Relaxed point defects in Nb3Ta5C4 (P21/m)

Each is one defect in a periodic cell, named by the atoms that it adds and removes. Nearby atoms may have rearranged, and its site needn't be the most stable one. Unless it was free, the lattice is the bulk crystal's, which may come from another functional.

One C vacancy (C47Nb36Ta60), relaxed in r2SCAN:
143
Lattice="0.0058 0 -9.9062 -0.0087 9.2816 14.8593 21.7427 18.5633 29.7058" pbc="T T T"
Ta 0.468 0.773 -3.73
C 1.357 2.321 -2.464
C 4.047 3.871 -2.423
Ta 2.242 3.869 -1.199
Nb 4.949 5.42 -1.159
Ta 0.461 0.773 1.225
Ta 0.464 3.867 1.223
Ta 3.186 5.412 1.264
Nb 5.924 6.962 1.321
C 1.351 2.32 2.491
C 4.042 3.864 2.528
C 1.354 5.413 2.488
C 4.044 6.958 2.53
Ta 7.689 6.981 3.745
Ta 2.239 3.867 3.756
Nb 4.946 5.409 3.794
Ta 2.239 6.96 3.754
Nb 4.934 8.501 3.802
C 6.82 8.512 5.006
Ta 0.462 3.869 6.176
Ta 3.183 5.416 6.217
Ta 0.461 6.961 6.176
Ta 3.177 8.511 6.222
Ta 8.606 8.517 6.248
Nb 11.417 10.055 6.231
Nb 5.914 6.966 6.263
Nb 5.924 10.055 6.266
C 1.351 5.416 7.441
C 1.349 8.508 7.444
C 4.039 6.964 7.481
C 4.04 10.055 7.488
Ta 2.236 6.961 8.709
Ta 7.676 6.958 8.687
Ta 2.233 10.055 8.71
Ta 7.665 10.055 8.699
Nb 10.393 11.599 8.661
Nb 4.937 8.508 8.752
Nb 4.937 11.602 8.752
C 9.493 10.055 9.922
C 12.245 11.603 9.881
C 6.823 8.507 9.961
C 6.823 11.603 9.961
Ta 0.459 6.96 11.129
Nb 11.351 10.055 11.132
Nb 11.34 13.152 11.15
Ta 3.178 8.506 11.171
Ta 8.621 8.511 11.183
Nb 5.916 10.055 11.236
Ta 3.178 11.604 11.171
Ta 8.621 11.599 11.183
Nb 5.919 13.148 11.227
C 1.348 8.508 12.395
C 4.034 10.055 12.44
Ta 7.6 10.055 13.601
Nb 10.416 11.59 13.604
Ta 13.126 13.147 13.576
Nb 10.396 14.686 13.622
Ta 2.229 10.055 13.665
Nb 4.928 11.609 13.708
Ta 7.684 13.129 13.651
C 12.255 11.6 14.835
C 14.93 13.154 14.791
C 12.246 14.695 14.832
C 6.814 11.598 14.913
C 9.494 13.129 14.877
C 6.82 14.696 14.912
Ta 3.171 11.599 16.128
Nb 11.334 13.13 16.084
Ta 8.619 14.687 16.131
Ta 14.066 14.697 16.061
Nb 11.337 16.24 16.103
Ta 8.6 11.593 16.155
Nb 5.908 13.144 16.169
Ta 13.114 13.147 18.524
Nb 15.826 14.693 18.481
Ta 13.123 16.245 18.529
Ta 18.565 16.243 18.534
Ta 7.67 13.152 18.593
Nb 10.393 14.705 18.575
C 14.918 13.147 19.745
C 14.927 16.238 19.744
C 9.489 13.146 19.83
C 12.243 14.696 19.785
C 9.491 16.262 19.83
C 12.252 17.792 19.788
C 6.818 14.696 19.865
Ta 14.063 14.695 21.014
Nb 16.808 16.242 20.952
Nb 11.331 16.261 21.037
Ta 14.084 17.786 21.009
Ta 19.508 17.789 20.997
Ta 8.616 14.705 21.084
C 17.703 17.789 22.223
C 20.391 19.337 22.265
Nb 15.823 14.699 23.434
Nb 15.822 17.791 23.434
Ta 13.112 16.245 23.477
Ta 18.561 16.242 23.487
Nb 10.384 17.793 23.521
Ta 13.112 19.337 23.466
Ta 18.562 19.337 23.487
Ta 21.281 20.885 23.53
C 14.915 16.245 24.698
C 12.236 17.789 24.74
C 14.914 19.337 24.702
C 9.486 16.246 24.783
Nb 16.801 16.243 25.908
Nb 16.805 19.337 25.906
Ta 14.062 17.789 25.967
Ta 19.507 17.789 25.95
Ta 14.062 20.884 25.967
Ta 19.507 20.884 25.95
C 17.701 17.79 27.172
C 20.391 19.337 27.216
C 17.701 20.884 27.172
C 20.391 22.431 27.217
Nb 15.824 17.789 28.383
Ta 13.11 19.337 28.439
Ta 18.56 19.337 28.438
Nb 15.824 20.884 28.383
Ta 18.56 22.43 28.44
Nb 10.407 17.801 28.463
Ta 21.279 20.884 28.483
Ta 21.279 23.978 28.483
C 14.927 19.337 29.649
Nb 16.804 19.337 30.861
Ta 14.078 20.888 30.916
Ta 19.502 20.884 30.903
Nb 16.802 22.432 30.859
Ta 19.503 23.978 30.903
C 17.697 20.885 32.129
C 17.697 23.978 32.127
C 20.387 22.431 32.17
C 20.388 25.525 32.17
Nb 15.816 20.883 33.34
Ta 18.555 22.431 33.393
Ta 21.276 23.977 33.437
Ta 21.277 27.071 33.436
Nb 16.796 22.43 35.814
Ta 19.5 23.977 35.856
C 17.694 23.977 37.081
C 20.384 25.524 37.123
Ta 21.272 27.071 38.39
